Relaxed structures from a DFT study of the reaction Mg-O + H2O → Mg-OH + H-O of one molecule with one Mg-O bond in amorphous CaMgSi2O6

They can include metastable forms, forms that only their symmetry keeps from distorting, and reference structures, such as a clean host or a free molecule. Many lattices were held, and may come from another functional. Learned potentials proposed many of the starting structures, and made any amorphous part.

A cell of the film with the gas or its products, at a minimum along the reaction's path (11 Ca, 2 H, 11 Mg, 67 O and 22 Si atoms), relaxed in r2SCAN+rVV10:
113
Lattice="11.6196 -0.3585 -0.2594 -0.3562 11.3331 -0.1725 -0.2551 -0.1723 10.9692" pbc="T T T"
Mg 4 7.657 -0.109
O 10.831 9.143 -0.132
O 11.065 6.628 -0.011
Si 7.373 10.469 -0.017
Si 3.102 4.888 0.344
O 2.096 6.147 0.308
Ca 4.28 0.363 0.372
Si 10.036 7.853 0.437
O 2.696 9.175 0.533
Si 1.47 2.407 0.741
O 6.033 10.947 0.694
Ca 10.585 -0.221 0.754
O 8.413 9.683 0.9
O 8.891 4.938 1.15
O 2.333 1.272 1.431
O 7.915 2.452 1.476
Mg 0.692 6.48 1.621
O 0.617 3.406 1.714
O 6.33 4.515 1.787
O 3.69 4.66 1.829
O 5.083 1.653 2.037
Si 7.914 3.993 2.013
O 9.749 7.713 2.038
O 4.093 7.893 2.139
Si 2.688 8.842 2.127
Mg 6.979 0.912 2.336
Mg 8.226 8.96 2.639
Si 5.038 4.658 2.709
O 1.451 7.936 2.651
Mg 9.494 5.92 2.844
O 0.023 0.476 2.999
O 6.645 8.009 2.966
O -0.227 5.483 3.109
O 2.85 10.145 3.078
Mg 2.054 0.418 3.172
Si 0.274 3.942 3.208
O 8.197 -0.288 3.314
Si 5.201 7.562 3.314
O 8.34 4.355 3.55
Si 4.85 1.922 3.577
O 10.934 2.504 3.696
O 5.056 5.97 3.67
O 4.91 3.537 3.899
O 1.685 3.962 4.039
Si 11.319 0.943 4.089
O 6.097 1.201 4.331
O 3.52 1.292 4.257
O 8.807 9.253 4.555
Si 8.4 10.871 4.622
Ca 0.517 7.597 4.698
O 4.587 8.286 4.68
O 9.826 6.788 4.788
Ca 4.359 10.671 4.82
O 10.132 0.386 5.047
O 1.03 1.132 5.256
Si 1.812 4.622 5.524
Si 9.637 8.222 5.539
O 2.002 6.2 5.556
Ca 8.875 4.72 5.718
O 11.073 8.893 5.808
Mg 2.675 1.895 5.881
Ca 5.284 4.764 5.925
O 7.116 6.155 5.987
O 7.828 -0.178 6.064
Mg 6.729 1.403 6.217
O 2.964 3.79 6.309
O 0.36 4.321 6.262
Si 4.579 8.009 6.305
O 7.24 3.325 6.571
O 3.374 9.081 6.713
O 6.057 8.533 6.785
O 5.017 0.66 6.876
O 4.263 6.572 6.886
O 8.679 8.15 6.899
Si 7.227 7.378 6.976
Ca 0.499 -0.066 7.29
H 0.167 8.177 7.355
Mg 2.323 6.677 7.519
O 2.648 1.094 7.651
Si -0.022 4.401 7.838
O 10.167 4.67 7.787
O 0.529 7.39 7.796
O 5.284 3.914 8.058
Ca 7.897 10.915 8.093
Si 4.135 0.672 8.246
Si 6.759 3.195 8.152
Si 2.846 9.355 8.303
O 10.386 0.326 8.382
O 7.105 1.632 8.448
O 0.17 2.887 8.443
O 1.363 9.912 8.431
O 7.009 6.821 8.508
O 1.38 5.1 8.552
Ca 3.153 3.324 8.676
O 3.878 10.507 8.819
O 3.024 7.921 9.042
Si 10.805 1.656 9.185
O 4.368 1.618 9.525
O 7.313 3.984 9.491
H 1.291 5.428 9.479
Mg 5.719 5.244 9.577
O 6.881 9.27 9.631
O 9.72 2.599 9.868
Si 6.997 7.662 9.935
Ca 9.349 4.914 9.977
Ca 0.658 8.318 9.972
O 3.919 5.033 10.182
Mg 7.899 2.107 10.415
O 8.337 0.185 10.5
O 8.445 7.229 10.51
O 5.695 7.047 10.632
O 0.171 1.489 10.694
O 2.114 3.308 10.84

A cell of the film after the reaction (11 Ca, 2 H, 11 Mg, 67 O and 22 Si atoms), relaxed in r2SCAN+rVV10:
113
Lattice="11.6196 -0.3585 -0.2594 -0.3562 11.3331 -0.1725 -0.2551 -0.1723 10.9692" pbc="T T T"
Mg 3.998 7.588 -0.142
O 10.853 9.112 -0.128
O 11.088 6.6 0.033
Si 7.494 10.57 0.06
Ca 4.332 0.353 0.323
Si 3.083 4.902 0.302
O 2.059 6.145 0.271
Si 10.086 7.829 0.488
O 2.677 9.062 0.525
O 6.1 11.081 0.62
Si 1.5 2.416 0.662
Ca 10.734 -0.224 0.779
O 8.477 9.915 1.137
O 8.839 4.892 1.208
O 2.374 1.246 1.275
O 7.879 2.41 1.584
O 0.692 3.411 1.668
Mg 0.738 6.494 1.686
O 3.633 4.665 1.796
O 6.268 4.43 1.901
Si 7.874 3.964 2.11
O 9.776 7.704 2.074
O 4.158 7.849 2.124
Si 2.751 8.787 2.133
O 4.976 1.525 2.183
Mg 6.865 0.888 2.411
Mg 8.145 8.806 2.639
Si 4.933 4.633 2.742
O 1.522 7.923 2.739
Mg 9.507 5.897 2.877
O 6.724 7.632 2.85
Mg 2.212 0.365 2.995
O 0.251 0.517 3.002
O 3.007 10.131 2.995
O -0.205 5.453 3.092
Si 0.277 3.908 3.161
Si 5.248 7.468 3.301
O 6.992 10.65 3.405
O 10.867 2.495 3.554
O 8.328 4.362 3.627
Si 4.739 1.936 3.699
O 4.947 5.921 3.728
O 4.669 3.548 3.927
Si 11.198 0.934 3.999
O 1.644 3.834 4.06
O 9.715 0.368 4.302
O 3.419 1.225 4.342
O 6.054 1.433 4.49
O 8.689 9.204 4.531
Si 8.111 10.767 4.554
O 4.75 8.284 4.667
Ca 4.637 10.666 4.708
O 9.858 6.813 4.805
Ca 0.589 7.577 4.891
O 0.592 1.221 5.513
Si 1.812 4.566 5.507
O 2.171 6.107 5.46
Si 9.632 8.264 5.51
O 11.019 9.028 5.748
Ca 8.923 4.761 5.771
Mg 2.401 1.827 5.864
Ca 5.339 4.742 5.917
O 7.147 6.183 6.022
O 7.922 -0.106 6.15
Mg 6.763 1.441 6.331
O 2.876 3.679 6.349
O 0.325 4.441 6.251
Si 4.656 8.01 6.296
O 7.31 3.364 6.667
O 3.395 9.01 6.701
O 6.106 8.567 6.832
O 5.134 0.495 6.926
O 4.374 6.562 6.879
O 8.724 8.185 6.907
Si 7.28 7.409 7.005
H 0.313 8.314 7.263
Ca 0.482 -0.106 7.396
Mg 2.433 6.635 7.423
O 0.659 7.414 7.359
O 2.668 0.97 7.579
Si -0.005 4.493 7.845
O 10.208 4.797 7.855
O 5.297 3.93 8.075
Si 4.149 0.579 8.203
Si 6.78 3.228 8.226
Ca 8.262 -0.393 8.317
O 10.362 0.417 8.333
Si 2.835 9.276 8.28
O 0.168 2.976 8.445
O 1.335 9.797 8.443
O 7.114 1.667 8.539
O 1.411 5.18 8.527
O 7.106 6.87 8.548
Ca 3.177 3.282 8.633
O 3.837 10.432 8.836
O 2.994 7.836 9.015
Si 10.785 1.729 9.158
O 4.349 1.562 9.466
H 1.361 5.462 9.475
O 7.29 4.032 9.568
Mg 5.714 5.305 9.55
O 7.021 9.314 9.75
O 9.715 2.665 9.872
Ca 9.331 4.924 10.041
Si 7.037 7.696 9.978
Ca 0.692 8.215 9.982
O 3.921 5.099 10.178
O 8.495 0.229 10.529
Mg 7.927 2.125 10.502
O 0.164 1.52 10.639
O 5.698 7.093 10.599
O 8.44 7.258 10.64
O 2.137 3.318 10.759

A cell of the film with the gas or its products, at a minimum along the reaction's path (11 Ca, 2 H, 11 Mg, 67 O and 22 Si atoms), relaxed in r2SCAN+rVV10:
113
Lattice="11.088 0.1315 -0.0859 0.1292 11.3182 0.2728 -0.0881 0.2735 10.9862" pbc="T T T"
Ca 3.584 3.898 0.147
O 11.157 6.717 0.171
O 2.73 0.272 0.387
Ca 7.104 5.289 0.612
O 8.622 7.275 0.601
O 9.362 4.835 0.861
O 5.137 7.916 0.87
O 1.979 8.993 0.869
O 5.49 10.525 0.957
Mg 1.886 6.415 1.085
O 1.633 4.459 1.238
Si 9.905 6.347 1.169
O 9.295 9.808 1.19
O 6.752 2.811 1.259
Mg 4.087 0.932 1.528
O 5.029 5.069 1.652
Si 5.314 9.162 1.924
O 3.032 2.529 2.335
Si 2.357 8.895 2.52
Si 1.744 3.513 2.558
O 3.871 9.476 2.585
O 0.332 2.608 2.716
O 10.251 6.414 2.726
O 5.543 0.968 2.826
Si 6.532 2.232 2.812
O 2.17 7.322 2.776
O 6.43 8.942 3.009
Ca 9.273 4.153 3.127
Si 5.629 4.951 3.132
O 7.225 5.325 3.14
Ca 10.249 10.13 3.051
O 8.04 2.161 3.318
O 1.389 9.846 3.337
O 5.612 3.368 3.612
O 1.694 4.473 3.862
O 10.607 0.584 4.113
Si 0.2 1.918 4.229
O 4.935 5.871 4.319
Ca 3.943 1.722 4.389
Ca 0.733 6.623 4.401
Mg 6.92 9.522 4.738
Mg 8.688 1.07 4.764
O 10.145 2.904 4.922
O 10.686 8.705 4.937
O 8.656 10.406 4.877
O 1.632 1.845 4.958
O 3.852 8.183 5.143
O 3.536 10.887 5.058
Ca 7.302 6.045 5.426
Si 4.117 6.596 5.536
Ca 1.313 10.593 5.474
Mg 2.156 3.913 5.629
O 6.855 1.316 5.686
Si 9.373 9.169 5.74
Si 4.093 9.638 5.847
O 8.065 8.196 5.866
O 3.91 3.237 6.038
O 2.684 5.951 5.96
O 9.422 5.38 6.081
O 5.643 9.811 6.278
O 6.609 4.14 6.515
Si 6.975 2.596 6.686
Mg 10.062 3.581 6.71
O 5.107 6.637 6.847
O 10.029 9.852 7.13
O 1.047 3.466 7.243
O 3.133 9.652 7.208
O 8.464 2.457 7.317
Mg 6.204 11.38 7.453
Si 4.299 2.977 7.55
Si 9.235 5.905 7.635
O 5.688 2.078 7.711
O 7.695 6.298 7.932
O 10.291 7.072 7.929
Ca 6.495 8.21 8.005
O 7.616 10.203 8.009
O 3.131 1.871 8.074
H 1.012 4.712 8.175
Mg 6.122 5.145 8.301
H 0.336 6.134 8.295
Ca 3.106 6.248 8.27
Si 1.602 2.473 8.416
Si 9.132 10.217 8.435
O 0.586 1.202 8.458
O 4.298 4.266 8.518
O 9.65 4.578 8.532
Si 2.877 9.198 8.738
O 1.063 5.528 8.751
O 1.685 8.173 8.806
O 9.513 11.623 9.084
Mg 8.588 3.073 9.159
O 4.245 8.436 9.267
O 5.35 11.083 9.303
Mg 11.053 7.938 9.439
Si 10.591 1.036 9.584
O 2.555 10.528 9.611
Mg 3.699 0.834 9.675
O 9.472 9.114 9.651
O 1.791 3.141 9.843
O 6.854 3.687 9.811
O 5.753 6.505 9.871
O 10.022 2.366 10.235
O 7.034 1.052 10.458
O 7.152 9.564 10.549
Ca -0.034 4.283 10.579
Si 4.576 7.377 10.555
Si 6.315 10.956 10.585
O 3.221 6.513 10.704
O 4.701 2.191 10.785
Si 6.296 2.494 10.774
O 0.316 11.149 10.943
Si 8.617 9.121 11.117
Si 1.847 10.702 11.113

A cell of the film after the reaction (11 Ca, 2 H, 11 Mg, 67 O and 22 Si atoms), relaxed in r2SCAN+rVV10:
113
Lattice="11.088 0.1315 -0.0859 0.1292 11.3182 0.2728 -0.0881 0.2735 10.9862" pbc="T T T"
Ca 0.084 3.615 0.157
Ca 3.655 3.865 0.214
O 2.82 0.182 0.28
O 11.093 7.067 0.542
Ca 7.112 5.296 0.634
O 8.545 7.279 0.704
O 5.053 7.898 0.765
O 2.017 8.957 0.765
O 5.542 10.478 0.94
O 9.41 4.899 1.004
Mg 1.867 6.422 1.035
O 9.271 9.85 1.095
O 6.79 2.783 1.23
O 1.766 4.496 1.35
Si 9.859 6.436 1.371
Mg 4.151 0.83 1.495
O 5.03 5.071 1.656
Si 5.305 9.092 1.864
O 3.087 2.485 2.355
Si 2.353 8.893 2.428
O 3.874 9.458 2.527
Si 1.862 3.529 2.643
O 0.398 2.671 2.69
O 2.149 7.336 2.747
O 5.612 0.937 2.805
Si 6.569 2.229 2.787
O 10.101 6.454 2.953
O 6.401 8.84 2.968
Ca 10.255 10.13 2.95
Si 5.595 4.936 3.151
O 7.175 5.348 3.18
O 1.396 9.914 3.172
O 8.063 2.218 3.341
Ca 9.223 4.29 3.375
O 5.611 3.338 3.578
O 1.774 4.474 3.941
O 10.616 0.605 3.991
Si 0.228 1.924 4.183
O 4.846 5.784 4.346
Ca 4.013 1.673 4.373
Ca 0.766 6.628 4.422
Mg 8.714 1.051 4.726
Mg 6.957 9.463 4.679
O 8.69 10.391 4.815
O 1.659 1.815 4.92
O 10.215 2.882 4.949
O 10.792 8.772 4.886
O 3.577 10.834 4.967
O 3.856 8.114 5.134
Ca 1.344 10.605 5.316
Ca 7.246 6.061 5.434
Si 4.127 6.548 5.613
O 6.926 1.289 5.717
Mg 2.218 3.874 5.673
Si 9.436 9.161 5.672
O 8.146 8.166 5.76
Si 4.104 9.586 5.778
O 9.435 5.351 5.94
O 3.959 3.161 6.028
O 2.697 5.929 6.082
O 5.643 9.769 6.251
O 6.621 4.107 6.524
Si 7.02 2.574 6.719
Mg 10.153 3.589 6.723
O 5.242 6.614 6.799
O 3.041 9.608 7.085
O 10.082 9.819 7.079
O 8.512 2.48 7.352
O 1.202 3.659 7.351
Mg 6.271 11.328 7.429
Si 9.329 5.975 7.467
Si 4.328 2.935 7.551
O 5.712 2.032 7.726
O 10.399 7.146 7.698
H 0.874 8.024 7.834
O 7.781 6.313 7.862
Ca 6.499 8.182 8.023
O 7.667 10.116 7.952
O 3.114 1.874 8.093
Mg 6.072 5.214 8.222
O 0.499 1.366 8.426
O 9.747 4.659 8.408
Ca 2.437 5.666 8.397
Si 9.18 10.088 8.405
Si 1.615 2.558 8.478
O 4.292 4.242 8.494
O 1.523 8.097 8.587
Si 2.816 9.144 8.599
Mg 8.624 3.262 9.119
H 0.029 5.123 9.092
O 9.563 11.487 9.06
O 4.111 8.375 9.178
O 5.361 11.005 9.268
Si 10.54 1.036 9.541
O 2.416 10.44 9.474
Mg 3.749 0.809 9.618
Mg 10.897 7.475 9.568
O 9.475 8.952 9.616
O 0.663 5.578 9.703
O 6.868 3.695 9.804
O 5.782 6.529 9.827
O 1.836 3.119 9.946
O 9.886 2.316 10.22
O 7.045 1.01 10.41
Si 4.523 7.327 10.445
O 7.161 9.51 10.481
O 3.183 6.445 10.609
Si 6.341 10.911 10.552
Si 6.339 2.465 10.739
O 4.741 2.154 10.766
O 0.355 11.246 10.94
Si 1.847 10.672 11.031
Si 8.619 9.077 11.089

A cell of the film after the gas was taken out (11 Ca, 11 Mg, 66 O and 22 Si atoms), relaxed in r2SCAN+rVV10:
110
Lattice="11.088 0.1315 -0.0859 0.1292 11.3182 0.2728 -0.0881 0.2735 10.9862" pbc="T T T"
Ca 3.653 3.975 0.129
O 2.703 0.32 0.279
O 0.076 6.583 0.322
Ca 7.07 5.32 0.63
O 8.636 7.322 0.638
O 5.05 7.894 0.822
O 2.03 8.991 0.81
O 9.313 4.878 0.928
O 5.451 10.505 0.893
Mg 1.908 6.387 1.103
O 9.254 9.892 1.125
O 6.73 2.798 1.241
O 1.648 4.429 1.24
Si 9.896 6.379 1.226
Mg 4.069 0.914 1.483
O 5.024 5.073 1.7
Si 5.284 9.134 1.867
O 3.034 2.488 2.341
Si 2.346 8.92 2.47
Si 1.774 3.502 2.567
O 3.864 9.49 2.567
O 0.334 2.627 2.713
O 5.538 0.938 2.779
Si 6.524 2.206 2.787
O 10.232 6.419 2.785
O 2.132 7.358 2.765
O 6.422 8.933 2.939
Ca 10.222 10.19 2.996
Ca 9.232 4.148 3.154
Si 5.622 4.932 3.187
O 7.218 5.316 3.202
O 1.368 9.909 3.232
O 8.036 2.133 3.291
O 5.616 3.33 3.61
O 1.742 4.49 3.848
O 10.592 0.587 4.11
Si 0.194 1.919 4.224
Ca 3.985 1.669 4.387
O 4.89 5.793 4.374
Ca 0.755 6.617 4.407
Mg 6.899 9.481 4.697
Mg 8.657 1.083 4.778
O 1.634 1.832 4.935
O 10.134 2.901 4.914
O 10.691 8.73 4.868
O 8.634 10.415 4.868
O 3.557 10.834 5.032
O 3.898 8.124 5.177
Ca 1.34 10.579 5.388
Ca 7.41 6.03 5.5
Mg 2.233 3.915 5.586
O 6.772 1.344 5.652
Si 4.205 6.56 5.654
Si 9.377 9.169 5.685
O 8.086 8.189 5.836
Si 4.103 9.592 5.849
O 3.938 3.174 6.041
O 2.76 5.928 6.086
O 9.523 5.371 6.197
O 5.652 9.799 6.281
O 6.652 4.159 6.552
Si 6.946 2.599 6.681
Mg 10.102 3.537 6.719
O 5.363 6.652 6.801
O 1.075 3.64 7.145
O 10.05 9.734 7.115
O 3.083 9.61 7.165
O 8.448 2.379 7.267
Mg 6.199 11.386 7.414
Si 4.316 3.063 7.577
O 5.671 2.104 7.736
Si 9.44 5.782 7.796
Ca 6.577 8.216 8.031
O 7.66 10.281 7.994
O 7.934 6.331 8.109
O 3.078 2.082 8.216
O 10.746 6.643 8.185
Mg 6.12 5.258 8.285
Ca 2.061 5.853 8.299
Si 1.587 2.812 8.432
Si 9.178 10.226 8.395
O 4.305 4.39 8.471
O 9.712 4.358 8.611
O 0.624 1.549 8.734
Si 2.879 9.126 8.695
O 1.679 8.111 8.837
O 9.697 11.629 8.949
Mg 8.529 2.927 9.143
O 4.274 8.466 9.23
O 5.34 11.077 9.241
Mg 11.042 7.939 9.501
O 2.529 10.5 9.525
Mg 3.695 0.821 9.588
O 1.733 3.862 9.635
O 9.46 9.111 9.624
Si 10.588 1.059 9.672
O 6.85 3.68 9.803
O 5.785 6.522 9.889
O 7.01 1.044 10.409
O 9.852 2.243 10.426
Si 4.53 7.361 10.461
O 7.128 9.549 10.499
Si 6.289 10.946 10.534
O 3.168 6.499 10.633
O 4.677 2.195 10.75
Ca 10.889 4.258 10.702
Si 6.275 2.493 10.75
O 0.32 11.1 10.932
Si 1.867 10.688 11.041
Si 8.594 9.147 11.097

A cell of the film with the gas or its products, at a minimum along the reaction's path (11 Ca, 2 H, 11 Mg, 67 O and 22 Si atoms), relaxed in r2SCAN+rVV10:
113
Lattice="11.088 0.1315 -0.0859 0.1292 11.3182 0.2728 -0.0881 0.2735 10.9862" pbc="T T T"
Ca 3.653 3.93 0.18
O 0.142 6.57 0.164
O 2.717 0.239 0.306
O 8.813 7.5 0.657
O 5.171 7.805 0.799
O 2.045 8.936 0.884
O 5.508 10.424 0.868
Mg 1.955 6.365 0.995
Ca 7.036 6.065 1.091
O 9.164 10.127 1.117
O 6.76 2.705 1.184
O 1.634 4.437 1.229
Si 10.156 6.73 1.335
Mg 4.041 0.943 1.48
O 9.734 5.231 1.697
O 5.05 5.083 1.753
Si 5.368 9.08 1.844
O 3.037 2.529 2.338
Si 2.508 8.743 2.502
Si 1.73 3.507 2.552
O 10.678 7.56 2.576
O 3.969 9.443 2.562
O 5.527 0.879 2.724
Si 6.524 2.138 2.73
O 0.348 2.551 2.664
O 2.505 7.154 2.662
O 6.512 8.791 2.907
Ca 10.334 9.822 2.967
Si 5.585 4.863 3.247
O 8.005 2.089 3.317
O 7.167 5.338 3.34
Ca 9.158 4.062 3.441
O 1.503 9.501 3.457
O 5.62 3.257 3.576
O 10.691 0.386 3.905
O 1.613 4.476 3.856
Si 0.235 1.732 4.101
Ca 4.035 1.602 4.41
O 4.832 5.678 4.447
Ca 1.018 6.808 4.351
Mg 8.697 0.999 4.742
Mg 6.936 9.427 4.691
O 1.653 1.72 4.868
O 10.148 2.596 4.888
O 8.664 10.346 4.873
O 10.766 8.674 5.125
O 3.604 10.767 5.052
O 3.848 8.035 5.207
Ca 1.356 10.495 5.439
O 6.509 1.248 5.537
Mg 2.132 3.81 5.564
Ca 7.323 6.01 5.572
Si 4.164 6.475 5.708
Si 9.409 9.179 5.791
Si 4.105 9.506 5.863
O 9.459 5.173 6.039
O 8.125 8.179 5.969
O 3.855 3.127 6.051
O 2.713 5.862 6.119
O 5.665 9.659 6.285
O 6.601 4.064 6.505
Si 6.817 2.484 6.561
Mg 10.086 3.321 6.632
O 5.333 6.595 6.844
O 8.352 2.148 7.024
O 1.013 3.492 7.142
O 3.089 9.575 7.185
O 10.052 9.935 7.165
Mg 6.096 11.318 7.377
Si 4.242 3 7.584
Si 9.431 5.563 7.648
O 5.587 2.019 7.693
O 7.943 6.183 8.015
Ca 6.629 8.183 8.022
O 7.642 10.358 8.019
O 10.681 6.468 8.114
O 3.014 2.056 8.274
Mg 6.081 5.151 8.284
Ca 2.043 5.765 8.324
O 9.636 4.112 8.416
Si 9.158 10.383 8.438
Si 1.509 2.774 8.5
O 4.27 4.33 8.481
Si 2.848 9.06 8.699
O 9.462 0.466 8.839
O 1.655 8.026 8.783
O 0.627 1.468 8.866
Mg 8.537 2.548 8.978
O 4.26 8.432 9.234
O 5.278 10.992 9.224
Mg 10.96 7.88 9.333
Mg 3.658 0.761 9.592
O 6.878 3.453 9.622
O 9.527 9.238 9.619
O 2.464 10.409 9.559
O 1.609 3.869 9.663
H 8.18 5.851 9.66
Si 10.594 1.087 9.858
O 5.859 6.507 9.863
O 7 0.958 10.331
H 7.773 4.511 10.267
Si 4.575 7.307 10.412
O 7.161 9.494 10.444
O 9.849 2.308 10.531
O 8.321 5.327 10.493
Si 6.281 10.872 10.475
O 3.232 6.431 10.583
O 4.672 2.139 10.733
Si 6.28 2.407 10.704
Ca 10.656 4.447 10.783
O 0.308 11.063 11.045
Si 8.659 9.307 11.093
Si 1.856 10.617 11.092

A cell of the film with the gas or its products, at a minimum along the reaction's path (11 Ca, 2 H, 11 Mg, 67 O and 22 Si atoms), relaxed in r2SCAN+rVV10:
113
Lattice="11.088 0.1315 -0.0859 0.1292 11.3182 0.2728 -0.0881 0.2735 10.9862" pbc="T T T"
O 2.711 0.19 0.377
Ca 3.574 3.807 0.475
O 8.752 7.394 0.592
O 5.165 7.682 0.824
Ca 7.207 5.594 0.937
Mg 1.931 6.44 0.924
O 1.941 8.951 0.859
O 5.585 10.279 0.887
O 9.112 10.019 1.064
O 6.761 2.66 1.253
Si 10.128 6.702 1.274
O 1.537 4.555 1.353
Mg 4.238 0.325 1.535
O 9.697 5.236 1.749
O 5.092 4.996 1.754
Si 5.38 8.92 1.853
O 10.73 7.601 2.431
O 2.919 2.744 2.542
Si 2.488 8.77 2.454
O 3.961 9.498 2.457
O 2.545 7.186 2.61
Si 1.591 3.662 2.702
O 5.569 0.835 2.845
Si 6.545 2.125 2.817
O 0.224 2.68 2.825
Ca 10.338 9.844 2.884
O 6.438 8.692 2.996
O 8.053 2.111 3.316
Si 5.616 4.84 3.257
O 7.201 5.269 3.337
O 1.518 9.521 3.443
O 5.62 3.232 3.64
Ca 9.242 4.087 3.588
O 10.694 0.401 3.86
O 1.409 4.626 3.998
Si 0.191 1.748 4.205
Ca 3.868 1.681 4.335
Ca 0.987 6.892 4.291
O 4.84 5.708 4.415
Mg 8.742 0.936 4.66
Mg 6.928 9.422 4.697
O 8.672 10.305 4.765
O 1.608 1.728 4.95
O 10.76 8.685 5.02
O 10.095 2.489 5.082
O 3.563 10.809 5.056
O 3.886 8.105 5.164
Ca 1.316 10.483 5.441
Ca 7.371 6.04 5.493
Mg 2.176 3.992 5.615
O 7.052 1.281 5.732
Si 4.204 6.553 5.663
Si 9.412 9.164 5.715
O 9.502 5.17 5.945
O 8.122 8.185 5.92
Si 4.111 9.567 5.869
O 3.849 3.168 6.02
O 2.792 5.931 6.166
O 5.674 9.758 6.268
O 6.617 4.1 6.492
Si 7.027 2.566 6.733
Mg 10.158 3.338 6.794
O 5.396 6.693 6.771
O 10.061 9.906 7.082
O 1.155 3.628 7.209
O 3.12 9.554 7.21
Mg 6.216 11.366 7.371
Si 4.302 2.953 7.514
Si 9.555 5.748 7.502
O 5.624 1.972 7.587
O 8.408 2.534 7.552
O 10.732 6.82 7.739
O 8.02 6.226 7.909
Ca 6.686 8.234 8.028
O 7.674 10.314 8.002
Mg 6.122 5.365 8.088
O 3.08 2.07 8.287
Ca 1.958 5.798 8.332
O 9.999 4.456 8.418
Si 9.199 10.334 8.386
Si 1.591 2.829 8.541
O 4.525 4.224 8.488
O 9.557 0.384 8.728
Si 2.887 9.071 8.742
O 0.612 1.575 8.805
O 1.7 8.038 8.882
O 5.297 11.01 9.233
Mg 8.545 3.395 9.295
H 5.624 3.652 9.278
Mg 10.962 7.897 9.273
O 4.283 8.427 9.296
Mg 3.648 0.749 9.632
O 9.512 9.175 9.571
O 2.462 10.442 9.565
Si 10.528 1.161 9.743
O 6.522 3.367 9.72
H 8.345 5.667 9.685
O 1.73 3.863 9.756
O 5.902 6.485 9.792
O 8.48 5.027 10.408
Si 4.609 7.222 10.408
O 7.135 9.4 10.36
O 7.006 0.867 10.452
O 9.804 2.374 10.452
Si 6.305 10.798 10.464
O 3.268 6.339 10.58
O 4.63 1.958 10.927
Si 6.218 2.236 10.867
Ca 10.725 4.444 10.881
Si 8.623 9.202 11.03
O 0.279 11.192 11.014
O 0.005 6.777 11.053
Si 1.788 10.652 11.08

A cell of the film after the reaction (11 Ca, 2 H, 11 Mg, 67 O and 22 Si atoms), relaxed in r2SCAN+rVV10:
113
Lattice="11.088 0.1315 -0.0859 0.1292 11.3182 0.2728 -0.0881 0.2735 10.9862" pbc="T T T"
O 2.726 0.171 0.371
Ca 3.591 3.789 0.496
O 8.767 7.381 0.601
O 5.183 7.657 0.879
O 1.959 8.929 0.881
O 5.582 10.24 0.901
Ca 7.231 5.578 0.961
Mg 1.933 6.443 0.957
O 9.13 10.001 1.079
O 6.776 2.722 1.249
Si 10.142 6.689 1.283
O 1.54 4.555 1.361
Mg 4.252 0.3 1.522
O 9.697 5.222 1.742
O 5.091 5.003 1.77
Si 5.386 8.902 1.898
O 10.75 7.572 2.45
O 2.909 2.734 2.533
Si 2.49 8.766 2.486
O 3.965 9.491 2.489
Si 1.579 3.647 2.699
O 2.545 7.183 2.653
O 5.582 0.854 2.803
Si 6.543 2.152 2.814
O 0.213 2.664 2.809
Ca 10.333 9.814 2.909
O 6.443 8.687 3.042
O 8.043 2.127 3.332
Si 5.62 4.847 3.269
O 7.207 5.262 3.348
O 1.517 9.543 3.449
O 5.606 3.237 3.643
Ca 9.254 4.106 3.605
O 10.654 0.391 3.846
O 1.386 4.596 4.006
Si 0.172 1.728 4.185
Ca 3.85 1.641 4.298
Ca 0.989 6.868 4.344
O 4.868 5.721 4.435
Mg 8.731 0.926 4.657
Mg 6.936 9.4 4.747
O 8.664 10.296 4.807
O 1.592 1.668 4.921
O 10.76 8.686 5.028
O 10.096 2.485 5.076
O 3.566 10.797 5.089
O 3.901 8.106 5.171
Ca 1.31 10.501 5.449
Ca 7.329 6.042 5.514
Mg 2.195 3.99 5.612
O 6.994 1.278 5.734
Si 4.203 6.555 5.675
Si 9.422 9.154 5.75
O 9.468 5.166 5.931
Si 4.119 9.557 5.898
O 3.843 3.078 5.977
O 8.13 8.173 5.96
O 2.78 5.925 6.129
O 5.681 9.755 6.3
O 6.562 4.108 6.455
Si 7.029 2.598 6.673
Mg 10.189 3.378 6.765
O 5.362 6.689 6.817
O 10.081 9.93 7.094
O 1.183 3.598 7.209
O 3.142 9.523 7.242
Mg 6.23 11.361 7.399
O 8.407 2.57 7.498
Si 4.251 3.001 7.497
Si 9.51 5.768 7.486
O 5.643 2.066 7.659
O 10.584 6.931 7.676
O 7.951 6.156 7.911
O 7.688 10.298 8.016
Ca 6.704 8.193 8.051
Mg 6.05 5.297 8.167
O 3.096 2.049 8.291
O 4.303 4.357 8.343
O 10.026 4.492 8.398
Ca 2.257 5.716 8.404
Si 9.214 10.327 8.403
Si 1.598 2.798 8.545
O 9.533 0.391 8.756
O 0.63 1.53 8.791
Si 2.904 9.025 8.765
H 6.209 2.721 8.875
O 1.745 7.955 8.881
Mg 8.62 3.383 9.272
Mg 10.99 7.853 9.253
O 5.333 11.03 9.255
O 4.305 8.414 9.351
Mg 3.658 0.737 9.637
O 6.617 3.227 9.648
O 9.545 9.169 9.584
O 2.465 10.397 9.577
Si 10.552 1.141 9.747
H 8.307 5.622 9.685
O 1.733 3.813 9.777
O 5.906 6.451 9.845
O 9.857 2.376 10.447
O 8.459 4.982 10.406
O 7.155 9.379 10.373
O 7.028 0.824 10.537
Si 4.628 7.207 10.464
Si 6.322 10.771 10.497
O 3.284 6.324 10.623
O 4.666 1.943 10.935
Si 6.257 2.215 10.906
Ca 10.743 4.452 10.876
Si 8.651 9.188 11.036
O 0.292 11.167 11.016
O 0.017 6.771 11.06
Si 1.8 10.624 11.091
